Relaxed structures: R-3m SrSn2As2(0001) on R-3 ZnSnF6(01-12)

7 cells of SrSn2As2(0001) on 4 of ZnSnF6(01-12), with [5-4-10] along [01-1-1]; the film is strained by +3.2% and −2.0% in the plane and −0.4% along its normal. The learned potential PET-MAD placed the film on the substrate, for up to three pairs of terminations. DFT then relaxed up to 6 Å on each side of the interface, with the rest of the substrate held and the rest of the film rigid, and the same atoms of each slab alone.

The interface (28 As, 120 F, 48 Sn, 14 Sr and 20 Zn atoms), relaxed in r2SCAN+rVV10:
230
Lattice="0 10.9695 0 -10.0001 -5.4848 0 0 0 50.4" pbc="T T F"
F -6.791 -0.726 7.208
F -1.791 -0.726 7.208
F -6.791 4.758 7.208
F -1.791 4.758 7.208
F -8.511 -2.586 8.46
F -9.153 0.159 8.517
F -4.153 0.159 8.517
F -8.511 2.898 8.46
F -3.511 2.899 8.46
F -9.153 5.644 8.517
F -4.153 5.644 8.517
F -3.511 8.383 8.46
Sn -7.523 -0.914 8.952
Sn -2.523 -0.914 8.952
Sn -7.523 4.571 8.952
Sn -2.523 4.571 8.952
Zn -9.989 -3.68 9.152
Zn -9.989 1.805 9.152
Zn -4.989 1.805 9.152
Zn -4.989 7.29 9.152
F -5.963 -2.028 9.533
F -6.631 0.788 9.546
F -1.631 0.788 9.546
F -5.963 3.456 9.533
F -0.963 3.456 9.533
F -6.631 6.273 9.546
F -1.631 6.273 9.546
F -0.963 8.941 9.533
F -8.174 -1.111 10.825
F -3.174 -1.111 10.825
F -8.174 4.374 10.825
F -3.174 4.374 10.825
F -9.212 -3.869 10.967
F -9.212 1.616 10.967
F -4.212 1.616 10.967
F -4.212 7.101 10.967
F -6.593 -3.064 12.206
F -5.874 -0.293 12.201
F -0.874 -0.293 12.201
F -6.593 2.421 12.206
F -1.593 2.421 12.206
F -5.874 5.192 12.201
F -0.874 5.192 12.201
F -1.593 7.906 12.206
Zn -7.5 -1.353 12.757
Zn -2.5 -1.353 12.757
Sn -5 1.39 12.757
Sn 0 1.39 12.757
Zn -7.5 4.132 12.757
Zn -2.5 4.132 12.757
Sn -5 6.875 12.757
Sn 0 6.875 12.757
F -9.13 -2.403 13.304
F -8.391 0.372 13.299
F -3.391 0.372 13.299
F -9.13 3.082 13.304
F -4.13 3.082 13.304
F -8.391 5.856 13.299
F -3.391 5.856 13.299
F -4.13 8.567 13.304
F -6.761 -1.591 14.616
F -5.739 1.165 14.579
F -0.739 1.165 14.579
F -6.761 3.894 14.616
F -1.761 3.894 14.616
F -5.739 6.649 14.579
F -0.739 6.649 14.579
F -1.761 9.379 14.616
F -8.37 -3.508 15.892
F -9.109 -0.798 15.897
F -4.109 -0.798 15.897
F -8.37 1.977 15.892
F -3.37 1.977 15.892
F -9.109 4.687 15.897
F -4.109 4.687 15.897
F -3.37 7.462 15.892
Sn -7.5 -1.816 16.439
Zn -5 0.927 16.439
Zn 0 0.927 16.439
Sn -7.5 3.669 16.439
Sn -2.5 3.669 16.439
Zn -5 6.411 16.439
Zn 0 6.411 16.439
Sn -2.5 9.154 16.439
F -5.891 -2.834 16.98
F -6.63 -0.124 16.986
F -1.63 -0.124 16.986
F -5.891 2.651 16.98
F -0.891 2.651 16.98
F -6.63 5.361 16.986
F -1.63 5.361 16.986
F -0.891 8.136 16.98
F -9.261 -4.796 18.298
F -8.239 -2.041 18.261
F -9.261 0.689 18.298
F -4.261 0.689 18.298
F -8.239 3.444 18.261
F -3.239 3.444 18.261
F -4.261 6.173 18.298
F -3.239 8.928 18.261
F -5.87 -1.229 19.574
F -6.609 1.482 19.579
F -1.609 1.482 19.579
F -5.87 4.256 19.574
F -0.87 4.256 19.574
F -6.609 6.966 19.579
F -1.609 6.966 19.579
F -0.87 9.741 19.574
Sn -9.998 -5.024 20.096
Zn -7.496 -2.282 20.134
Sn -9.998 0.462 20.099
Sn -4.997 0.46 20.099
Zn -7.494 3.199 20.145
Zn -2.498 3.203 20.132
Sn -4.998 5.947 20.099
Zn -2.492 8.683 20.145
F -9.11 -3.36 20.699
F -8.412 -0.574 20.677
F -3.419 -0.586 20.694
F -9.116 2.13 20.696
F -4.117 2.129 20.693
F -8.422 4.901 20.695
F -3.416 4.91 20.683
F -4.109 7.61 20.703
F -5.764 0.22 21.912
F -0.774 0.218 21.904
F -5.772 5.726 21.914
F -0.775 5.728 21.912
F -6.738 -2.541 22.027
F -1.765 2.965 22.028
F -6.788 2.968 22.07
F -1.773 8.428 22.071
F -9.01 -1.684 23.256
F -3.298 0.999 23.32
F -4.007 3.835 23.334
F -8.302 -4.483 23.363
F -8.297 1 23.365
F -3.997 -1.723 23.477
F -8.994 3.794 23.508
F -3.313 6.499 23.472
Zn -9.964 -0.029 23.683
Zn -4.952 -0.03 23.686
Zn -9.975 5.489 23.678
Zn -5.004 5.491 23.701
Sn -7.437 -2.749 23.866
Sn -7.39 2.686 23.938
Sn -2.44 2.722 23.873
Sn -2.367 8.195 23.946
F -0.812 1.659 24.346
F -6.461 -1.091 24.422
F -5.745 1.636 24.358
F -1.432 4.362 24.447
F -5.835 7.145 24.409
F -0.742 7.12 24.398
F -1.446 9.902 24.443
F -6.433 4.366 24.487
F -8.262 -2.835 25.603
F -3.233 2.531 25.618
F -8.013 2.383 25.742
F -2.934 8.032 25.786
Sn -8.496 -0.466 27.642
Sn -4.216 -1.194 27.655
Sn -1.313 1.898 27.732
Sn -5.618 2.703 27.706
Sn -9.924 3.5 27.669
Sn -2.797 5.746 27.652
Sn -7.059 6.54 27.709
As -0.418 6.589 29.013
As -4.657 7.378 29.034
As -8.918 -2.813 29.108
As -1.86 -0.469 29.105
As -6.151 0.33 29.073
As -3.231 3.43 29.149
As -7.558 4.207 29.142
Sr -6.581 -2.066 31.005
Sr -3.764 1.063 31.02
Sr -8.053 1.838 31.009
Sr -0.872 4.207 31.008
Sr -5.171 4.991 31.009
Sr -9.468 5.774 31.017
Sr -2.316 8.112 30.996
As -4.239 -1.315 33.008
As -8.525 -0.532 33.008
As -1.382 1.819 33.008
As -5.668 2.602 33.008
As -9.954 3.386 33.008
As -2.811 5.737 33.008
As -7.097 6.52 33.008
Sn -8.996 -2.88 34.358
Sn -1.853 -0.53 34.358
Sn -6.139 0.254 34.358
Sn -3.282 3.388 34.358
Sn -7.568 4.171 34.358
Sn -0.425 6.522 34.358
Sn -4.711 7.306 34.358
Sn -6.638 -2.12 36.583
Sn -3.781 1.014 36.583
Sn -8.066 1.798 36.583
Sn -0.923 4.148 36.583
Sn -5.209 4.932 36.583
Sn -9.495 5.715 36.583
Sn -2.352 8.066 36.583
As -4.251 -1.335 37.931
As -8.537 -0.552 37.931
As -1.394 1.799 37.931
As -5.679 2.583 37.931
As -9.965 3.366 37.931
As -2.822 5.717 37.931
As -7.108 6.5 37.931
Sr -9.027 -2.932 39.892
Sr -1.884 -0.582 39.892
Sr -6.169 0.202 39.892
Sr -3.312 3.336 39.892
Sr -7.598 4.119 39.892
Sr -0.455 6.47 39.892
Sr -4.741 7.254 39.892
As -6.662 -2.177 41.809
As -3.805 0.957 41.809
As -8.09 1.74 41.809
As -0.947 4.091 41.809
As -5.233 4.874 41.809
As -9.519 5.658 41.809
As -2.376 8.009 41.809
Sn -4.288 -1.41 43.184
Sn -8.573 -0.626 43.184
Sn -1.43 1.725 43.184
Sn -5.716 2.508 43.184
Sn -2.859 5.642 43.184
Sn -7.145 6.426 43.184
Sn -0.002 8.776 43.184

The strained slab of R-3m SrSn2As2(0001) alone (28 As, 28 Sn and 14 Sr atoms), relaxed in r2SCAN+rVV10:
70
Lattice="0 10.9695 0 -10.0001 -5.4848 0 0 0 28.8" pbc="T T F"
Sn -4.176 -1.259 6.635
Sn -8.461 -0.475 6.635
Sn -1.319 1.875 6.635
Sn -5.604 2.659 6.635
Sn -9.89 3.442 6.635
Sn -2.747 5.793 6.635
Sn -7.033 6.576 6.635
As -8.94 -2.839 8.022
As -1.797 -0.488 8.022
As -6.083 0.296 8.022
As -3.226 3.43 8.022
As -7.511 4.213 8.022
As -0.368 6.564 8.022
As -4.654 7.347 8.022
Sr -6.575 -2.082 9.975
Sr -3.718 1.052 9.975
Sr -8.003 1.836 9.975
Sr -0.86 4.186 9.975
Sr -5.146 4.97 9.975
Sr -9.432 5.753 9.975
Sr -2.289 8.104 9.975
As -4.211 -1.327 11.942
As -8.497 -0.543 11.942
As -1.354 1.807 11.942
As -5.639 2.591 11.942
As -9.925 3.374 11.942
As -2.782 5.725 11.942
As -7.068 6.508 11.942
Sn -8.968 -2.892 13.291
Sn -1.825 -0.541 13.291
Sn -6.111 0.242 13.291
Sn -3.253 3.376 13.291
Sn -7.539 4.16 13.291
Sn -0.396 6.51 13.291
Sn -4.682 7.294 13.291
Sn -6.609 -2.132 15.516
Sn -3.752 1.002 15.516
Sn -8.038 1.786 15.516
Sn -0.895 4.137 15.516
Sn -5.181 4.92 15.516
Sn -9.466 5.704 15.516
Sn -2.323 8.054 15.516
As -4.222 -1.347 16.865
As -8.508 -0.563 16.865
As -1.365 1.787 16.865
As -5.651 2.571 16.865
As -9.937 3.354 16.865
As -2.794 5.705 16.865
As -7.079 6.489 16.865
Sr -8.998 -2.944 18.825
Sr -1.855 -0.594 18.825
Sr -6.141 0.19 18.825
Sr -3.284 3.324 18.825
Sr -7.569 4.108 18.825
Sr -0.426 6.458 18.825
Sr -4.712 7.242 18.825
As -6.633 -2.189 20.742
As -3.776 0.945 20.742
As -8.062 1.729 20.742
As -0.919 4.079 20.742
As -5.205 4.863 20.742
As -9.49 5.646 20.742
As -2.347 7.997 20.742
Sn -4.259 -1.421 22.118
Sn -8.545 -0.638 22.118
Sn -1.402 1.713 22.118
Sn -5.688 2.496 22.118
Sn -9.973 3.28 22.118
Sn -2.83 5.63 22.118
Sn -7.116 6.414 22.118
